Relaxed structures: Fm-3m Pt(100) on Fm-3m CeO2(111)

5 cells of Pt(100) on 3 of CeO2(111), with [001] along [10-1]; the film is strained by +1.2% and −2.6% in the plane and +1.3% along its normal. The learned potential PET-MAD placed the film on the substrate, for up to three pairs of terminations. DFT then relaxed up to 6 Å on each side of the interface, with the rest of the substrate held and the rest of the film rigid, and the same atoms of each slab alone.

The interface (Ce18O36Pt30), relaxed in r2SCAN+rVV10:
84
Lattice="3.8341 0 0 -1.917 9.9612 0 0 0 43.2" pbc="T T F"
O 0.004 0.002 7.088
O 1.921 3.322 7.088
O 0.004 6.642 7.088
Ce 1.919 1.106 7.843
Ce 0.002 4.427 7.843
Ce 1.919 7.747 7.843
O 0.002 2.215 8.642
O 1.919 5.535 8.642
O 0.002 8.855 8.642
O 1.918 1.107 10.163
O 0.001 4.428 10.163
O 1.918 7.748 10.163
Ce -0.002 2.216 10.959
Ce 1.915 5.536 10.959
Ce -0.002 8.856 10.959
O 0 0 11.733
O 1.917 3.32 11.733
O 0 6.641 11.733
O 0 2.214 13.296
O 1.917 5.534 13.296
O 0 8.854 13.296
Ce 0 0 14.078
Ce 1.917 3.32 14.078
Ce 0 6.641 14.078
O 1.917 1.107 14.861
O 0 4.427 14.861
O 1.917 7.748 14.861
O 0 0 16.426
O 1.917 3.32 16.426
O 0 6.641 16.426
Ce 1.917 1.107 17.209
Ce 0 4.427 17.209
Ce 1.917 7.748 17.209
O 0 2.214 17.991
O 1.917 5.534 17.991
O 0 8.854 17.991
O 1.92 1.103 19.561
O 0.004 4.418 19.562
O 1.905 7.754 19.558
Ce 1.905 5.523 20.327
Ce -0.005 8.861 20.329
Ce 0.013 2.211 20.35
O 0 0.008 21.146
O 1.943 3.301 21.144
O -0.03 6.643 21.108
O 0.058 2.226 22.72
O 1.863 5.508 22.651
O -0.012 8.855 22.683
Ce -0.065 6.632 23.404
Ce 1.921 3.314 23.49
Ce -1.865 9.944 23.473
O 2.071 1.098 24.309
O -0.079 4.492 24.306
O 1.837 7.697 24.25
Pt 1.138 7.225 26.148
Pt 3.043 1.222 26.169
Pt -0.772 5.158 26.154
Pt 1.167 3.19 26.422
Pt -0.79 9.191 26.408
Pt 1.24 5.225 28.219
Pt -0.668 7.125 28.191
Pt 1.053 1.195 28.256
Pt 3.053 3.19 28.315
Pt 1.135 9.158 28.305
Pt 1.141 3.188 30.236
Pt -0.726 5.188 30.237
Pt 1.196 7.155 30.231
Pt -0.768 9.142 30.229
Pt 3.029 1.181 30.27
Pt 1.156 1.184 32.217
Pt 3.073 3.176 32.217
Pt 1.156 5.168 32.217
Pt -0.761 7.161 32.217
Pt 1.156 9.153 32.217
Pt 3.074 1.181 34.201
Pt 1.157 3.174 34.201
Pt -0.76 5.166 34.201
Pt 1.157 7.158 34.201
Pt -0.76 9.15 34.201
Pt 1.157 1.181 36.136
Pt 3.074 3.173 36.136
Pt 1.157 5.165 36.136
Pt -0.76 7.158 36.136
Pt 1.157 9.15 36.136

The strained slab of Fm-3m Pt(100) alone (Pt30), relaxed in r2SCAN+rVV10:
30
Lattice="3.8341 0 0 -1.917 9.9612 0 0 0 23.04" pbc="T T F"
Pt 3.067 1.17 6.627
Pt 1.15 3.162 6.627
Pt -0.767 5.154 6.627
Pt 1.15 7.147 6.627
Pt -0.767 9.139 6.627
Pt 1.15 1.169 8.562
Pt 3.067 3.162 8.562
Pt 1.15 5.154 8.562
Pt -0.767 7.146 8.562
Pt 1.15 9.138 8.562
Pt 3.067 1.169 10.528
Pt 1.15 3.162 10.528
Pt -0.767 5.154 10.528
Pt 1.15 7.146 10.528
Pt -0.767 9.138 10.528
Pt 1.15 1.169 12.508
Pt 3.067 3.161 12.508
Pt 1.15 5.153 12.508
Pt -0.767 7.146 12.508
Pt 1.15 9.138 12.508
Pt 3.068 1.166 14.492
Pt 1.151 3.159 14.492
Pt -0.766 5.151 14.492
Pt 1.151 7.143 14.492
Pt -0.767 9.135 14.492
Pt 1.151 1.166 16.427
Pt 3.068 3.158 16.427
Pt 1.151 5.15 16.427
Pt -0.766 7.143 16.427
Pt 1.151 9.135 16.427
